Relaxed surfaces of LaPd2Li3 (P6/mmm)

Miller indices refer to the conventional cell with roughly a = 5.3 Å, c = 4.3 Å. A slab's termination, or an adsorbate's site, needn't be the most stable one. Unless it was free, the lattice is the bulk crystal's, which may come from another functional.

A (0001) slab (8 La, 24 Li and 16 Pd atoms), relaxed in r2SCAN:
48
Lattice="5.3807 0 0 0 9.3196 0 0 0 33.4336" pbc="T T F"
Li 2.08 2.264 7.887
Li 5.245 4.66 7.902
Li 2.08 7.056 7.887
La 5.194 0 9.836
Pd 0.063 3.022 9.946
Pd 0.063 6.298 9.946
La 2.669 4.66 10.141
Pd 2.563 1.464 10.206
Pd 2.563 7.856 10.206
Li 3.993 2.307 12.239
Li 5.339 4.66 12.186
Li 3.993 7.012 12.239
Li 2.599 0 12.347
Li 1.26 2.313 12.269
Li 1.26 7.007 12.269
La 5.308 0 14.49
Pd 2.633 1.564 14.513
Pd 5.297 3.109 14.479
La 2.621 4.66 14.476
Pd 5.297 6.211 14.479
Pd 2.633 7.756 14.513
Li 2.619 0 16.719
Li 1.274 2.329 16.705
Li 3.965 2.331 16.728
Li 5.309 4.66 16.715
Li 1.274 6.991 16.705
Li 3.965 6.989 16.728
Pd 5.324 3.096 18.921
La 2.617 4.66 18.944
Pd 5.324 6.223 18.921
La 5.311 0 18.957
Pd 2.606 1.551 18.954
Pd 2.606 7.768 18.954
Li 5.289 4.66 21.086
Li 2.649 0 21.248
Li 3.951 2.347 21.164
Li 1.303 2.352 21.195
Li 1.303 6.967 21.195
Li 3.951 6.973 21.164
Pd 5.254 3.196 23.228
Pd 5.254 6.124 23.228
La 5.359 0 23.292
Pd 2.753 1.638 23.488
Pd 2.753 7.681 23.488
La 2.504 4.66 23.598
Li 2.554 0 25.532
Li 4.771 2.396 25.547
Li 4.771 6.923 25.547

A (0001) slab (4 La, 12 Li and 8 Pd atoms), relaxed in r2SCAN with the first 12 atoms held:
24
Lattice="5.3807 0 0 -2.6903 4.6598 0 0 0 31.2094" pbc="T T F"
Li 2.69 0 12.268
Li -1.345 2.33 12.268
Li 1.345 2.33 12.268
La 0 0 14.493
Pd 2.69 1.553 14.493
Pd 0 3.107 14.493
Li 2.69 0 16.717
Li -1.345 2.33 16.717
Li 1.345 2.33 16.717
La 0 0 18.941
Pd 2.69 1.553 18.941
Pd 0 3.107 18.941
Li 2.69 0 7.89
Li -1.345 2.33 7.89
Li 1.345 2.33 7.89
La 0 0 10.023
Pd 2.69 1.553 9.981
Pd 0 3.107 9.981
Li 2.69 0 21.186
Li -1.345 2.33 21.186
Li 1.345 2.33 21.186
Pd 2.69 1.553 23.245
Pd 0 3.107 23.245
La 0 0 23.67

A (11-21) slab (10 La, 30 Li and 20 Pd atoms), relaxed in r2SCAN:
60
Lattice="6.9814 0 0 -1.5219 13.8796 0 0 0 27.1503" pbc="T T F"
Li -0.654 13.081 7.616
Li 0.646 2.542 8.677
Li 3.058 13.077 8.659
Li 3.94 6.165 8.798
Li -0.36 9.246 8.768
La 4.177 2.689 9.077
La 3.126 9.523 9.097
Pd 2.29 0.575 9.243
Pd 6.244 4.952 9.2
Pd 1.245 7.179 9.218
Pd 5.116 11.531 9.264
Li 0.802 11.732 9.953
Li 1.735 4.77 10.052
La 0.009 0.019 11.124
Li -0.307 3.443 11.219
Pd 4.17 4.609 11.198
Pd 1.295 9.257 11.243
Pd 2.166 2.432 11.281
Li 2.759 6.927 11.268
La 6.189 6.945 11.332
Li 5.844 10.291 11.314
Pd 3.262 11.478 11.313
Li 2.101 13.827 11.265
Li 4.563 2.217 12.395
Li 3.716 9.132 12.485
Li 2.478 0.936 13.523
Pd 0.022 2.071 13.522
Pd 3.436 13.667 13.527
La 2.073 4.399 13.575
Li 5.564 4.399 13.575
Pd 4.125 6.727 13.629
Li 1.669 7.862 13.627
Pd -0.811 9.011 13.623
La 1.313 11.339 13.575
Li 4.803 11.339 13.575
Li -1.091 13.546 14.665
Li -0.416 6.582 14.755
La 4.939 1.853 15.818
Pd -0.637 11.2 15.838
Li 3.762 12.387 15.836
Li 1.388 1.871 15.883
Li 4.454 5.356 15.931
Pd 1.981 6.367 15.869
Li 0.524 8.851 15.885
Pd 1.33 13.421 15.908
Pd -0.023 4.19 15.953
La 4.138 8.78 16.026
Li 2.412 4.029 17.099
Li 1.823 10.946 17.197
Pd 2.902 1.62 17.932
Pd 1.857 8.223 17.908
Pd 4.49 11.147 17.886
Pd 4.885 3.846 17.95
La -0.03 6.11 18.074
La -0.501 13.155 18.053
Li 0.207 2.633 18.352
Li 2.985 13.432 18.382
Li 3.501 6.257 18.473
Li -0.433 9.601 18.491
Li 3.279 9.597 19.534

A (11-20) slab (5 La, 15 Li and 10 Pd atoms), relaxed in r2SCAN with the first 12 atoms held:
30
Lattice="4.4484 0 0 0 9.3196 0 0 0 27.7465" pbc="T T F"
Li 2.224 2.33 11.855
Li 2.224 6.99 11.855
La 0 0 13.201
Pd 0 3.107 13.201
Li 2.224 4.66 13.201
Pd 0 6.213 13.201
Li 2.224 2.33 14.546
Li 2.224 6.99 14.546
Li 2.224 0 15.891
Pd 0 1.553 15.891
La 0 4.66 15.891
Pd 0 7.766 15.891
Li 2.224 4.66 7.212
La 0 0 7.985
Pd 0 3.248 8.138
Pd 0 6.071 8.138
Li 2.224 2.394 9.029
Li 2.224 6.926 9.029
Pd 0 1.486 10.422
Pd 0 7.834 10.422
Li 2.224 0 10.482
La 0 4.66 10.56
Li 2.224 2.329 17.276
Li 2.224 6.99 17.276
La 0 0 18.405
Pd 0 3.014 18.467
Pd 0 6.306 18.467
Li 2.224 4.66 18.684
Li 2.224 2.355 20.071
Li 2.224 6.965 20.071

A (10-11) slab (10 La, 30 Li and 20 Pd atoms), relaxed in r2SCAN:
60
Lattice="5.3807 0 0 0 12.8844 0 0 0 31.7282" pbc="T T F"
Li 3.125 9.506 7.848
La 0.336 11.985 7.959
Li 2.65 5.723 8.326
Pd 2.918 11.87 8.933
Li 0.053 7.781 8.967
Li 2.799 1.76 9.066
Pd 5.351 5.06 9.186
Pd 5.1 10.298 9.966
Pd 2.693 4.124 10.268
Li 3.982 6.33 10.918
La 0.028 3.022 11.005
Li 1.273 6.266 11.001
La 2.489 9.456 11.04
Li 1.437 12.795 10.999
Li 4.095 12.801 11
Pd 2.715 1.961 12.125
Pd 5.256 8.359 12.115
Li 5.295 11.052 12.589
Li 2.687 4.658 12.741
Pd 0.001 0.812 13.19
Pd 2.634 7.284 13.154
Li 1.342 2.899 14.248
Li 4.018 2.892 14.244
La 5.339 6.154 14.241
Li 1.259 9.358 14.259
Li 3.971 9.371 14.254
La 2.649 12.555 14.251
Pd 5.325 11.48 15.301
Pd 2.659 4.991 15.387
Li 2.651 7.672 15.85
Li 5.341 1.244 15.879
Pd 5.35 3.925 16.341
Pd 2.635 10.32 16.427
La 2.648 2.762 17.487
Li 1.327 6.024 17.484
Li 4.032 6.018 17.48
La 5.34 9.245 17.477
Li 1.281 12.43 17.474
Li 3.95 12.442 17.47
Pd 2.692 8.105 18.538
Pd 5.324 1.632 18.574
Li 5.378 4.258 18.987
Li 2.604 10.749 19.139
Pd 2.566 0.557 19.613
Pd 0.024 6.955 19.603
Li 3.964 2.65 20.728
La 2.718 5.894 20.723
Li 1.404 9 20.728
Li 4.128 9.005 20.729
La 5.179 12.345 20.688
Li 1.292 2.586 20.81
Pd 0.003 4.792 21.46
Pd 2.41 11.503 21.762
Pd 2.66 3.856 22.543
Li 0.109 7.156 22.662
Li 2.743 1.135 22.761
Pd 0.228 9.93 22.795
Li 5.341 3.193 23.402
La 3.026 9.816 23.769
Li 0.435 12.295 23.88

A (10-12) slab (6 La, 18 Li and 12 Pd atoms), relaxed in r2SCAN:
36
Lattice="5.3807 0 0 0 10.3268 0 0 0 27.6836" pbc="T T F"
Li 0.066 1.4 7.721
Pd 0.081 5.131 8.453
Li 2.763 9.774 8.617
La 2.761 3.93 8.789
Li 1.387 7.203 9.67
Li 4.152 7.208 9.662
Pd 0.073 2.709 9.778
Pd 2.769 1.479 10.151
Li 0.075 5.131 10.904
La 0.078 10.231 10.857
Pd 2.768 8.9 11.271
Li 1.429 3.022 11.939
Li 4.102 3.024 11.939
Pd 0.075 7.482 12.172
Li 2.768 0.918 12.811
La 2.766 6.156 12.771
Pd 0.076 4.717 13.507
Li 1.422 9.182 13.841
Li 4.112 9.183 13.843
Pd 2.766 3.321 14.177
La 0.076 1.882 14.913
Li 0.077 7.12 14.872
Pd 2.765 0.555 15.512
Li 1.412 5.014 15.744
Li 4.12 5.016 15.744
Pd 0.078 9.465 16.413
Li 2.766 2.906 16.779
La 2.768 8.134 16.826
Pd 0.079 6.559 17.532
Pd 2.763 5.329 17.905
Li 1.461 0.83 18.022
Li 4.077 0.835 18.013
La 0.071 4.108 18.895
Li 0.073 8.591 19.067
Pd 2.771 2.907 19.23
Li 2.756 6.638 19.963

A (10-13) slab (16 La, 48 Li and 32 Pd atoms), relaxed in r2SCAN:
96
Lattice="5.3807 0 0 0 29.3401 0 0 0 26.9439" pbc="T T F"
Li 2.69 0.062 7.694
Pd 2.69 20.055 8.34
La 2.69 4.107 8.407
Pd 0 5.466 8.371
La 0 18.652 8.393
Li 1.361 26.678 8.471
Li 4.02 26.678 8.471
Li 1.292 11.995 8.57
Li 4.088 11.995 8.57
Li 0 24.191 9.091
Pd 0 2.838 9.242
Li 2.69 9.581 9.19
Pd 2.69 17.504 9.318
Pd 2.69 1.588 9.679
Pd 0 16.149 9.719
Li 1.386 21.822 9.826
Li 3.995 21.822 9.826
Li 1.302 7.204 9.878
Li 4.078 7.204 9.878
La 2.69 14.674 9.917
La 0 29.323 10.003
Pd 2.69 28.022 10.191
Pd 0 13.272 10.438
Pd 2.69 11.717 10.721
Pd 0 26.282 10.687
Li 0 5.041 10.759
Li 2.69 19.687 10.751
La 2.69 24.899 11.205
La 0 10.242 11.298
Li 1.335 2.895 11.445
Li 4.046 2.895 11.445
Li 1.333 17.518 11.466
Li 4.047 17.518 11.466
Pd 0 23.365 11.603
Pd 2.69 8.709 11.694
Li 2.69 0.657 12.164
Li 0 15.326 12.197
Pd 2.69 21.991 12.202
Pd 0 7.338 12.267
La 2.69 5.853 12.741
La 0 20.515 12.702
Li 1.354 27.735 12.716
Li 4.027 27.735 12.716
Li 1.352 13.096 12.815
Li 4.029 13.096 12.815
Pd 2.69 18.935 13.236
Pd 0 4.277 13.263
Li 2.69 10.908 13.49
Li 0 25.57 13.454
Pd 2.69 2.861 13.681
Pd 0 17.543 13.707
Li 1.338 23.383 14.128
Li 4.042 23.383 14.128
La 0 1.286 14.203
Li 1.336 8.743 14.228
Li 4.044 8.743 14.228
La 2.69 15.963 14.241
Pd 0 14.487 14.742
Li 2.69 21.152 14.746
Pd 2.69 29.14 14.677
Li 0 6.482 14.78
Pd 0 27.769 15.25
Pd 2.69 13.113 15.34
Li 1.355 4.243 15.499
Li 4.025 4.243 15.499
Li 1.357 18.961 15.477
Li 4.024 18.961 15.477
La 2.69 26.237 15.646
La 0 11.579 15.739
Li 2.69 2.098 16.185
Li 0 16.791 16.193
Pd 0 24.762 16.223
Pd 2.69 10.196 16.257
Pd 2.69 23.206 16.506
Pd 0 8.457 16.753
La 2.69 7.155 16.941
La 0 21.805 17.027
Li 1.305 14.656 17.118
Li 4.076 14.656 17.118
Li 1.388 29.274 17.066
Li 3.993 29.274 17.066
Pd 2.69 20.329 17.225
Pd 0 5.55 17.265
Pd 0 18.974 17.626
Pd 2.69 4.3 17.702
Li 0 26.898 17.754
Li 2.69 12.288 17.853
Li 1.398 24.483 18.373
Li 3.983 24.483 18.373
La 0 3.031 18.537
Li 1.33 9.8 18.473
Li 4.051 9.8 18.473
Pd 2.69 1.672 18.573
Pd 0 16.423 18.604
La 2.69 17.826 18.551
Li 0 7.076 19.25
